Relaxed structures: Fm-3m Li2S(111) on Pnma SrCaSn(100)

7 cells of Li2S(111) on 2 of SrCaSn(100), with [12-3] along [010]; the film is strained by +4.8% and −2.9% in the plane and −0.2% along its normal. The learned potential PET-MAD placed the film on the substrate, for up to three pairs of terminations. DFT then relaxed up to 6 Å on each side of the interface, with the rest of the substrate held and the rest of the film rigid, and the same atoms of each slab alone.

The interface (24 Ca, 84 Li, 42 S, 24 Sn and 24 Sr atoms), relaxed in r2SCAN+rVV10:
198
Lattice="-10.2823 0 0 -5.1412 -9.6068 0 0 0 57.6" pbc="T T F"
Sr -8.998 -1.722 7.083
Sr -3.857 -1.722 7.083
Ca -9.001 -5.647 7.718
Ca -3.86 -5.647 7.718
Sn -11.567 -3.657 8.338
Sn -6.426 -3.657 8.338
Sn -14.139 -8.509 8.929
Sn -8.998 -8.509 8.929
Ca -6.425 -0.55 9.574
Ca -1.284 -0.55 9.574
Sr -11.566 -6.521 10.543
Sr -6.425 -6.521 10.543
Sr -8.994 -3.029 10.973
Sr -3.853 -3.029 10.973
Ca -14.139 -8.912 12.083
Ca -8.998 -8.912 12.083
Sn -6.426 -1.053 12.784
Sn -1.285 -1.053 12.784
Sn -8.997 -5.856 13.018
Sn -3.856 -5.856 13.018
Ca -11.568 -4.123 13.751
Ca -6.426 -4.123 13.751
Sr -11.568 -7.855 14.824
Sr -6.426 -7.855 14.824
Sr -8.997 -1.752 15.187
Sr -3.856 -1.752 15.187
Ca -8.997 -5.484 16.26
Ca -3.856 -5.484 16.26
Sn -11.568 -3.751 16.993
Sn -6.426 -3.751 16.993
Sn -14.138 -8.554 17.226
Sn -8.997 -8.554 17.226
Ca -6.426 -0.68 17.959
Ca -1.285 -0.68 17.959
Sr -11.568 -6.555 19.032
Sr -6.426 -6.555 19.032
Sr -8.997 -3.052 19.396
Sr -3.856 -3.052 19.396
Ca -14.138 -8.927 20.469
Ca -8.997 -8.927 20.469
Sn -6.426 -1.053 21.201
Sn -1.285 -1.053 21.201
Sn -8.997 -5.856 21.435
Sn -3.856 -5.856 21.435
Ca -11.568 -4.123 22.168
Ca -6.426 -4.123 22.168
Sr -11.568 -7.855 23.241
Sr -6.426 -7.855 23.241
Sr -8.997 -1.752 23.604
Sr -3.856 -1.752 23.604
Ca -8.997 -5.484 24.677
Ca -3.856 -5.484 24.677
Sn -11.568 -3.751 25.41
Sn -6.426 -3.751 25.41
Sn -14.138 -8.554 25.643
Sn -8.997 -8.554 25.643
Ca -6.419 -0.697 26.39
Ca -1.27 -0.694 26.363
Sr -11.577 -6.52 27.42
Sr -6.406 -6.526 27.43
Sr -3.843 -3.057 27.834
Sr -8.972 -3.095 27.874
Ca -8.99 -8.919 28.809
Ca -14.116 -9.029 28.878
Sn -1.278 -1.038 29.579
Sn -6.324 -1.079 29.658
Sn -3.847 -5.845 29.795
Sn -9.003 -5.891 29.855
Ca -11.479 -4.043 30.709
Ca -6.368 -4.051 30.772
Li -3.537 -1.581 31.285
Sr -11.725 -7.695 31.391
Sr -6.408 -7.636 31.383
Li -10.506 -1.068 32.398
Li -7.012 -1.557 32.47
Li -9.323 -5.194 32.63
Li -3.669 -5.152 32.573
Li -9.01 -8.985 33.21
S -11.716 -5.429 33.485
S -5.464 -3.937 33.503
S -9.026 -2.658 33.526
S -2.462 -1.212 33.581
S -4.582 -8.246 33.66
S -11.257 -9.294 33.835
S -8.018 -6.836 33.846
Li -11.293 -3.106 34.27
Li -4.674 -1.796 34.348
Li -5.624 -6.211 34.394
Li -7.595 -4.344 34.415
Li -6.724 -8.801 34.55
Li -12.911 -7.309 34.497
Li -10.285 -7.107 34.541
Li -8.393 -0.474 34.456
Li -11.951 -5.272 35.996
Li -5.272 -3.984 35.982
Li -9.038 -2.686 36.005
Li -2.429 -1.336 36.034
Li -4.618 -8.253 36.147
Li -11.193 -9.534 36.159
Li -8.219 -6.793 36.196
S -3.884 -5.946 36.772
S -10.499 -7.21 36.926
S -7.518 -4.501 36.895
S -11.234 -3.127 36.876
S -4.613 -1.772 36.905
S -8.283 -0.403 36.924
S -6.809 -8.651 36.961
Li -9.037 -9.098 37.723
Li -12.709 -7.726 37.723
Li -6.099 -6.353 37.723
Li -9.771 -4.981 37.723
Li -3.161 -3.609 37.723
Li -6.833 -2.236 37.723
Li -10.506 -0.864 37.723
Li -6.801 -8.627 39.351
Li -10.473 -7.255 39.351
Li -3.863 -5.883 39.351
Li -7.535 -4.51 39.351
Li -11.208 -3.138 39.351
Li -4.598 -1.765 39.351
Li -8.27 -0.393 39.351
S -9.02 -9.091 40.169
S -12.692 -7.719 40.169
S -6.082 -6.346 40.169
S -9.754 -4.974 40.169
S -3.144 -3.602 40.169
S -6.816 -2.229 40.169
S -10.488 -0.857 40.169
Li -11.24 -9.556 40.985
Li -4.63 -8.183 40.985
Li -8.302 -6.811 40.985
Li -11.975 -5.439 40.985
Li -5.364 -4.066 40.985
Li -9.037 -2.694 40.985
Li -2.427 -1.321 40.985
Li -9.004 -9.085 42.613
Li -12.677 -7.713 42.613
Li -6.066 -6.34 42.613
Li -9.739 -4.968 42.613
Li -3.129 -3.595 42.613
Li -6.801 -2.223 42.613
Li -10.473 -0.851 42.613
S -11.223 -9.549 43.432
S -4.613 -8.176 43.432
S -8.285 -6.804 43.432
S -11.957 -5.431 43.432
S -5.347 -4.059 43.432
S -9.02 -2.687 43.432
S -2.409 -1.314 43.432
Li -6.833 -8.641 44.248
Li -10.506 -7.268 44.248
Li -3.896 -5.896 44.248
Li -7.568 -4.524 44.248
Li -11.24 -3.151 44.248
Li -4.63 -1.779 44.248
Li -8.302 -0.406 44.248
Li -11.208 -9.542 45.876
Li -4.598 -8.17 45.876
Li -8.27 -6.798 45.876
Li -11.942 -5.425 45.876
Li -5.332 -4.053 45.876
Li -9.004 -2.68 45.876
Li -2.394 -1.308 45.876
S -6.821 -8.636 46.677
S -10.493 -7.263 46.677
S -3.883 -5.891 46.677
S -7.555 -4.518 46.677
S -11.227 -3.146 46.677
S -4.617 -1.774 46.677
S -8.29 -0.401 46.677
Li -9.044 -9.1 47.506
Li -12.716 -7.727 47.506
Li -6.106 -6.355 47.506
Li -9.778 -4.982 47.506
Li -3.168 -3.61 47.506
Li -6.84 -2.237 47.506
Li -10.513 -0.865 47.506
Li -6.809 -8.631 49.109
Li -10.481 -7.258 49.109
Li -3.871 -5.886 49.109
Li -7.543 -4.514 49.109
Li -11.216 -3.141 49.109
Li -4.606 -1.769 49.109
Li -8.278 -0.397 49.109
S -9.012 -9.082 49.957
S -12.685 -7.709 49.957
S -6.075 -6.337 49.957
S -9.747 -4.965 49.957
S -3.137 -3.592 49.957
S -6.809 -2.22 49.957
S -10.481 -0.847 49.957
Li -11.231 -9.545 50.604
Li -4.621 -8.173 50.604
Li -8.293 -6.801 50.604
Li -11.966 -5.428 50.604
Li -5.355 -4.056 50.604
Li -9.028 -2.683 50.604
Li -2.418 -1.311 50.604

The strained slab of Fm-3m Li2S(111) alone (84 Li and 42 S atoms), relaxed in r2SCAN+rVV10:
126
Lattice="-10.2823 0 0 -5.1412 -9.6068 0 0 0 30.72" pbc="T T F"
Li -8.967 -9.089 6.556
Li -12.639 -7.716 6.556
Li -6.029 -6.344 6.556
Li -9.701 -4.971 6.556
Li -3.091 -3.599 6.556
Li -6.763 -2.227 6.556
Li -10.436 -0.854 6.556
S -11.183 -9.553 7.202
S -4.573 -8.18 7.202
S -8.245 -6.808 7.202
S -11.918 -5.436 7.202
S -5.307 -4.063 7.202
S -8.98 -2.691 7.202
S -2.37 -1.318 7.202
Li -6.776 -8.636 8.05
Li -10.448 -7.263 8.05
Li -3.838 -5.891 8.05
Li -7.51 -4.518 8.05
Li -11.183 -3.146 8.05
Li -4.573 -1.774 8.05
Li -8.245 -0.401 8.05
Li -11.156 -9.536 9.654
Li -4.546 -8.164 9.654
Li -8.218 -6.791 9.654
Li -11.89 -5.419 9.654
Li -5.28 -4.046 9.654
Li -8.952 -2.674 9.654
Li -2.342 -1.302 9.654
S -6.765 -8.63 10.483
S -10.438 -7.257 10.483
S -3.828 -5.885 10.483
S -7.5 -4.513 10.483
S -11.172 -3.14 10.483
S -4.562 -1.768 10.483
S -8.234 -0.395 10.483
Li -8.99 -9.097 11.283
Li -12.662 -7.725 11.283
Li -6.052 -6.353 11.283
Li -9.724 -4.98 11.283
Li -3.114 -3.608 11.283
Li -6.787 -2.235 11.283
Li -10.459 -0.863 11.283
Li -6.754 -8.627 12.911
Li -10.426 -7.254 12.911
Li -3.816 -5.882 12.911
Li -7.488 -4.509 12.911
Li -11.161 -3.137 12.911
Li -4.551 -1.764 12.911
Li -8.223 -0.392 12.911
S -8.973 -9.09 13.729
S -12.645 -7.718 13.729
S -6.035 -6.346 13.729
S -9.707 -4.973 13.729
S -3.097 -3.601 13.729
S -6.769 -2.228 13.729
S -10.441 -0.856 13.729
Li -11.193 -9.555 14.546
Li -4.583 -8.182 14.546
Li -8.255 -6.81 14.546
Li -11.928 -5.438 14.546
Li -5.318 -4.065 14.546
Li -8.99 -2.693 14.546
Li -2.38 -1.32 14.546
Li -8.957 -9.084 16.174
Li -12.63 -7.712 16.174
Li -6.02 -6.339 16.174
Li -9.692 -4.967 16.174
Li -3.082 -3.594 16.174
Li -6.754 -2.222 16.174
Li -10.426 -0.85 16.174
S -11.176 -9.548 16.992
S -4.566 -8.175 16.992
S -8.238 -6.803 16.992
S -11.91 -5.431 16.992
S -5.3 -4.058 16.992
S -8.973 -2.686 16.992
S -2.363 -1.313 16.992
Li -6.787 -8.64 17.808
Li -10.459 -7.268 17.808
Li -3.849 -5.895 17.808
Li -7.521 -4.523 17.808
Li -11.193 -3.15 17.808
Li -4.583 -1.778 17.808
Li -8.255 -0.405 17.808
Li -11.161 -9.541 19.436
Li -4.551 -8.169 19.436
Li -8.223 -6.797 19.436
Li -11.895 -5.424 19.436
Li -5.285 -4.052 19.436
Li -8.957 -2.679 19.436
Li -2.347 -1.307 19.436
S -6.774 -8.635 20.237
S -10.446 -7.262 20.237
S -3.836 -5.89 20.237
S -7.508 -4.518 20.237
S -11.181 -3.145 20.237
S -4.57 -1.773 20.237
S -8.243 -0.4 20.237
Li -8.997 -9.099 21.066
Li -12.669 -7.726 21.066
Li -6.059 -6.354 21.066
Li -9.731 -4.981 21.066
Li -3.121 -3.609 21.066
Li -6.793 -2.237 21.066
Li -10.466 -0.864 21.066
Li -6.762 -8.63 22.669
Li -10.434 -7.258 22.669
Li -3.824 -5.885 22.669
Li -7.496 -4.513 22.669
Li -11.169 -3.14 22.669
Li -4.559 -1.768 22.669
Li -8.231 -0.396 22.669
S -8.966 -9.081 23.518
S -12.638 -7.708 23.518
S -6.028 -6.336 23.518
S -9.7 -4.964 23.518
S -3.09 -3.591 23.518
S -6.762 -2.219 23.518
S -10.434 -0.846 23.518
Li -11.184 -9.544 24.164
Li -4.574 -8.172 24.164
Li -8.246 -6.8 24.164
Li -11.919 -5.427 24.164
Li -5.309 -4.055 24.164
Li -8.981 -2.683 24.164
Li -2.371 -1.31 24.164
